Relaxed surfaces of Sc5GeSe5 (C2/m)

Miller indices refer to the conventional cell with roughly a = 12.2 Å, b = 5.5 Å, c = 7.7 Å, beta = 108.3°. A slab's termination, or an adsorbate's site, needn't be the most stable one. Unless it was free, the lattice is the bulk crystal's, which may come from another functional.

A (010) slab (4 Ge, 20 Sc and 20 Se atoms), relaxed in r2SCAN:
44
Lattice="7.6962 0 0 -3.8346 11.588 0 0 0 23.0738" pbc="T T F"
Se -1.917 5.794 7.08
Se 1.867 2.006 7.355
Se 5.827 2.012 7.356
Ge 1.931 5.794 7.356
Se -1.966 9.576 7.356
Se 1.994 9.582 7.355
Sc 0 0 7.615
Sc 0.013 3.945 7.624
Sc 3.82 3.908 7.594
Sc 3.849 7.642 7.624
Sc 0.041 7.68 7.594
Se 3.848 0 10.116
Sc 1.933 1.851 10.099
Sc 5.767 1.868 10.106
Sc -1.906 9.72 10.106
Sc 1.929 9.737 10.099
Ge 0 0 10.206
Se 0.001 3.847 10.233
Se 3.858 3.838 10.201
Sc 1.931 5.794 10.162
Se 3.86 7.741 10.233
Se 0.003 7.75 10.201
Se 1.93 1.947 12.841
Se 1.932 9.641 12.841
Sc 0 0 12.911
Se 5.769 1.956 12.873
Ge 1.931 5.794 12.868
Se -1.907 9.632 12.873
Sc -0.002 3.943 12.975
Sc 3.86 3.926 12.967
Se -1.917 5.794 12.958
Sc 3.863 7.645 12.975
Sc 0.002 7.662 12.967
Sc 1.918 1.849 15.45
Sc 5.807 1.886 15.48
Sc 1.931 5.794 15.459
Sc -1.945 9.702 15.48
Sc 1.944 9.739 15.45
Ge 0 0 15.718
Se 0.063 3.788 15.719
Se 3.8 3.782 15.718
Se 0.062 7.806 15.718
Se 3.798 7.8 15.719
Se 3.848 0 15.993

A (010) slab with Se2 beyond the crystal's formula (8 Ge, 40 Sc and 42 Se atoms), relaxed in r2SCAN:
90
Lattice="12.206 0 0 4.8356 14.613 0 0 0 28.523" pbc="T T F"
Se 11.038 0.362 8.233
Se 1.211 3.623 9.814
Se 3.657 10.967 9.791
Se 4.846 2.529 10.09
Se 9.815 4.772 10.066
Se 5.988 6.066 10.083
Ge 14.621 7.303 10.078
Se 11.065 8.548 10.1
Se 7.279 9.745 10.076
Se 12.239 12.103 10.092
Se 8.446 13.341 10.093
Se 8.445 1.272 10.205
Sc 10.972 2.322 10.162
Sc 14.642 13.483 10.155
Ge 5.001 14.555 10.168
Sc 3.559 4.907 10.337
Sc 12.245 6.083 10.32
Sc 4.8 8.508 10.309
Sc 13.49 9.712 10.33
Sc 2.515 1.253 10.353
Sc 7.3 3.687 10.365
Sc 9.749 10.944 10.351
Sc 6.071 12.09 10.373
Sc 8.45 1.244 12.849
Sc 9.692 4.888 12.82
Sc 6.159 6.08 12.832
Se 8.529 7.301 12.847
Sc 7.354 9.708 12.85
Sc 12.11 12.21 12.85
Sc 8.576 13.366 12.833
Sc 12.142 0.022 12.886
Se 2.453 1.212 12.933
Sc 4.922 2.412 12.863
Se 10.947 2.446 12.889
Se 12.159 6.089 12.927
Sc 2.424 7.304 12.878
Se 4.882 8.526 12.914
Sc 10.888 8.542 12.861
Se 13.387 9.754 12.938
Ge 9.742 10.953 12.939
Se 14.56 13.407 12.869
Se 10.922 14.608 12.894
Ge 7.303 3.669 12.955
Se 3.658 4.864 12.952
Se 6.075 12.175 12.956
Ge 12.194 0.007 15.584
Se 8.548 1.206 15.585
Se 4.847 2.434 15.609
Sc 7.306 3.656 15.645
Se 9.777 4.871 15.596
Se 6.072 6.096 15.571
Ge 2.427 7.291 15.568
Se 10.988 8.513 15.634
Se 7.277 9.748 15.59
Sc 9.794 10.938 15.637
Se 3.644 10.965 15.629
Se 8.49 13.397 15.567
Sc 2.376 1.252 15.673
Sc 11.047 2.418 15.662
Se 13.406 3.659 15.676
Sc 3.571 4.88 15.691
Sc 12.243 6.072 15.703
Sc 4.807 8.547 15.661
Sc 13.486 9.715 15.674
Sc 5.989 12.207 15.69
Se 12.212 12.166 15.654
Sc 14.661 13.363 15.674
Sc 8.494 13.483 18.15
Sc 12.187 0.016 18.172
Sc 8.446 1.247 18.193
Sc 4.929 2.451 18.214
Sc 9.691 4.877 18.203
Sc 6.17 6.053 18.186
Sc 2.43 7.273 18.158
Sc 7.215 9.707 18.17
Se 13.491 9.688 18.318
Se 2.45 1.215 18.447
Se 10.871 2.412 18.423
Ge 7.315 3.657 18.445
Se 3.742 4.894 18.44
Se 4.883 8.431 18.433
Sc 10.964 8.638 18.361
Ge 9.564 11.018 18.355
Sc 12.129 12.09 18.368
Se 6.119 12.232 18.43
Se 14.532 13.47 18.431
Se 12.121 6.187 18.457
Se 8.519 7.337 18.709
Se 10.908 14.606 18.732
Se 10.898 10.597 20.29

A (010) slab with GeSc3Se5 beyond the crystal's formula (8 Ge, 38 Sc and 40 Se atoms), relaxed in r2SCAN:
86
Lattice="12.206 0 0 4.8356 14.613 0 0 0 23.0738" pbc="T T F"
Se 6.103 0.003 7.01
Se 8.52 7.302 7.021
Se 10.774 2.51 7.343
Se 6.272 12.097 7.313
Se 2.63 1.171 7.392
Se 3.73 4.916 7.385
Se 12.132 6.171 7.397
Se 4.912 8.433 7.393
Se 13.307 9.693 7.359
Ge 9.758 10.944 7.416
Se 14.41 13.446 7.392
Ge 7.282 3.667 7.471
Sc 8.484 1.236 7.598
Sc 4.933 2.407 7.607
Sc 9.676 4.852 7.604
Sc 6.161 6.045 7.648
Sc 2.423 7.303 7.604
Sc 10.878 8.557 7.608
Sc 7.358 9.748 7.575
Sc 12.111 12.213 7.575
Sc 8.557 13.384 7.559
Sc 2.349 1.221 10.002
Sc 11.053 2.384 9.992
Sc 5.976 12.23 9.962
Sc 14.688 13.401 10.006
Se 1.208 3.653 10.123
Sc 3.569 4.877 10.119
Sc 12.242 6.042 10.11
Sc 4.805 8.558 10.11
Sc 13.483 9.733 10.087
Se 3.628 10.957 10.106
Sc 9.736 10.959 10.141
Ge 4.835 14.61 10.106
Se 8.564 1.216 10.244
Se 4.834 2.453 10.236
Sc 7.302 3.647 10.233
Se 9.789 4.861 10.232
Ge 2.417 7.307 10.204
Se 10.986 8.515 10.237
Se 7.264 9.747 10.202
Se 12.196 12.16 10.206
Se 8.485 13.39 10.205
Se 6.048 6.1 10.277
Sc 0.01 0.006 12.841
Se 2.478 1.201 12.838
Se 10.954 2.438 12.83
Se 13.367 9.752 12.837
Se 6.1 12.166 12.797
Se 14.565 13.406 12.842
Se 3.662 4.876 12.869
Se 12.158 6.107 12.868
Sc 14.617 7.307 12.932
Se 4.884 8.519 12.871
Ge 9.73 10.96 12.87
Se 6.104 0 12.951
Ge 7.313 3.656 12.968
Se 8.519 7.309 12.968
Sc 10.87 8.533 12.987
Sc 7.343 9.708 12.963
Sc 12.111 12.224 12.964
Sc 8.579 13.389 12.955
Sc 8.465 1.269 13.082
Sc 4.962 2.432 13.072
Sc 9.666 4.865 13.068
Sc 6.171 6.036 13.112
Sc 5.986 12.221 15.425
Sc 2.378 1.246 15.467
Sc 11.034 2.417 15.475
Sc 3.59 4.882 15.515
Sc 12.243 6.053 15.499
Sc 4.789 8.519 15.499
Sc 13.475 9.71 15.466
Sc 9.725 10.964 15.47
Sc 14.677 13.415 15.47
Ge 4.865 14.599 15.603
Se 8.744 1.143 15.731
Se 4.682 2.482 15.681
Se 9.943 4.82 15.681
Ge 14.596 7.322 15.658
Se 11.046 8.573 15.715
Se 7.236 9.833 15.681
Se 12.222 12.095 15.677
Se 8.417 13.35 15.689
Se 5.875 6.169 15.761
Se 1.209 3.651 16.064
Se 3.627 10.965 16.053

A (010) slab with Se2 beyond the crystal's formula (4 Ge, 20 Sc and 22 Se atoms), relaxed in r2SCAN:
46
Lattice="7.6962 0 0 -3.8346 11.588 0 0 0 28.523" pbc="T T F"
Se 3.904 10.369 8.226
Se 3.856 0.042 9.781
Se 0.064 3.818 10.098
Se 3.824 3.874 10.088
Se 0.077 7.835 10.078
Sc -1.991 9.682 10.149
Sc 2.038 9.704 10.145
Ge -0.002 0.175 10.162
Se 3.837 7.646 10.234
Sc 5.714 1.995 10.343
Sc 2.006 1.954 10.365
Sc 1.91 5.802 10.379
Sc -0.001 3.939 12.841
Sc 0.005 7.668 12.841
Se 5.773 1.949 12.921
Sc 3.867 3.922 12.879
Se -1.905 5.79 12.905
Sc 3.86 7.642 12.891
Se -1.906 9.613 12.87
Se 1.931 9.634 12.87
Sc 3.865 11.527 12.876
Se 1.925 1.942 12.951
Ge 1.921 5.796 12.965
Se 3.836 0.004 15.618
Sc 5.76 1.872 15.644
Se 3.854 3.845 15.602
Se 0.006 3.852 15.572
Sc 1.927 5.855 15.647
Sc 1.933 9.74 15.632
Ge -3.825 11.586 15.558
Sc 1.932 1.855 15.682
Se 3.861 7.748 15.653
Se 0.002 7.769 15.653
Sc -1.909 9.714 15.682
Sc -3.814 11.58 18.144
Sc -0.076 3.84 18.158
Sc 3.913 3.799 18.18
Se 1.956 9.736 18.289
Se 5.803 1.92 18.435
Se 1.866 1.976 18.425
Ge 1.933 5.619 18.361
Sc 0.088 7.7 18.374
Sc 3.754 7.678 18.378
Se -1.981 9.547 18.445
Se 5.771 5.752 18.742
Se 1.888 7.013 20.297

A (010) slab with GeSc3Se5 beyond the crystal's formula (8 Ge, 38 Sc and 40 Se atoms), relaxed in r2SCAN:
86
Lattice="12.206 0 0 4.8356 14.613 0 0 0 23.0738" pbc="T T F"
Se 8.45 7.504 6.913
Se 10.928 14.606 7.034
Se 3.775 4.948 7.342
Se 2.503 1.136 7.409
Se 10.917 2.258 7.353
Ge 7.31 3.638 7.434
Se 12.222 6.248 7.365
Se 4.901 8.47 7.406
Se 13.274 9.748 7.372
Ge 9.73 10.98 7.431
Se 6.155 12.227 7.358
Se 14.511 13.42 7.44
Sc 7.331 9.764 7.546
Sc 8.478 1.252 7.607
Sc 4.951 2.473 7.554
Sc 6.257 6.07 7.572
Sc 14.596 7.335 7.577
Sc 10.839 8.506 7.576
Sc 12.1 12.186 7.608
Sc 8.585 13.372 7.627
Sc 16.994 14.6 7.607
Sc 11.026 2.462 9.993
Sc 12.197 6.032 9.99
Sc 2.373 1.249 10.118
Se 1.219 3.654 10.118
Sc 7.368 3.673 10.088
Sc 3.575 4.899 10.057
Sc 4.789 8.555 10.091
Sc 13.465 9.735 10.101
Sc 5.969 12.203 10.112
Ge 12.202 0.003 10.221
Se 8.559 1.222 10.244
Se 4.838 2.459 10.19
Se 9.81 4.848 10.183
Se 6.065 6.109 10.217
Ge 14.614 7.311 10.196
Se 10.975 8.519 10.221
Se 7.247 9.764 10.195
Sc 9.729 10.956 10.16
Se 15.827 10.959 10.161
Se 12.183 12.165 10.229
Sc 14.643 13.384 10.202
Se 8.471 13.398 10.255
Se 10.959 2.431 12.83
Se 3.676 4.868 12.819
Se 12.171 6.101 12.845
Se 2.473 1.195 12.884
Ge 7.316 3.65 12.853
Sc 9.71 4.882 12.872
Sc 2.419 7.31 12.914
Se 8.527 7.307 12.913
Se 4.9 8.503 12.879
Se 13.379 9.747 12.853
Ge 9.739 10.955 12.878
Se 6.083 12.158 12.857
Se 14.544 13.418 12.891
Se 6.093 -0.001 12.956
Sc 4.938 2.404 12.956
Sc 6.179 6.063 12.962
Sc 10.888 8.531 12.973
Sc 7.358 9.711 12.983
Sc 8.573 13.368 13.017
Sc 16.986 14.593 12.986
Sc 8.492 1.191 13.081
Sc 12.156 12.234 13.084
Sc 3.563 4.894 15.447
Sc 2.361 1.181 15.52
Sc 11.04 2.401 15.467
Sc 7.359 3.666 15.467
Sc 12.254 6.081 15.466
Sc 4.817 8.502 15.528
Sc 13.514 9.76 15.498
Sc 9.757 10.932 15.497
Sc 5.89 12.196 15.502
Ge 12.208 0.015 15.64
Se 9.842 4.846 15.634
Ge 2.418 7.286 15.643
Se 8.601 1.395 15.721
Se 4.809 2.517 15.665
Se 5.993 6.04 15.716
Se 11.079 8.518 15.702
Se 7.246 9.797 15.668
Se 12.132 12.018 15.708
Se 8.372 13.318 15.732
Se 1.22 3.66 16.04
Se 3.698 10.762 16.161
